Relaxed structures from a DFT study of the gas-phase ligand exchange ZrCl4 + Si2H6 → ZrHCl3 + SiH3SiH2Cl

They can include metastable forms and fragments. Learned potentials proposed many of the starting structures.

The products' complex (4 Cl, 6 H, 2 Si and 1 Zr atoms, singlet), relaxed in ωB97X-D3(BJ):
13
pbc="F F F"
Zr 1.275 0.993 0.84
Cl -1.426 0.895 1.395
Cl 1.677 1.171 3.122
Cl 0.717 3.109 -0.054
Cl 3.337 0.46 -0.091
Si -0.222 -0.651 -1.496
H 0.685 -1.81 -1.619
H 0.544 0.62 -1.256
H -0.882 -0.378 -2.803
Si -1.725 -0.858 0.251
H 0.667 -0.762 0.673
H -1.482 -2.014 1.136
H -3.164 -0.775 -0.098
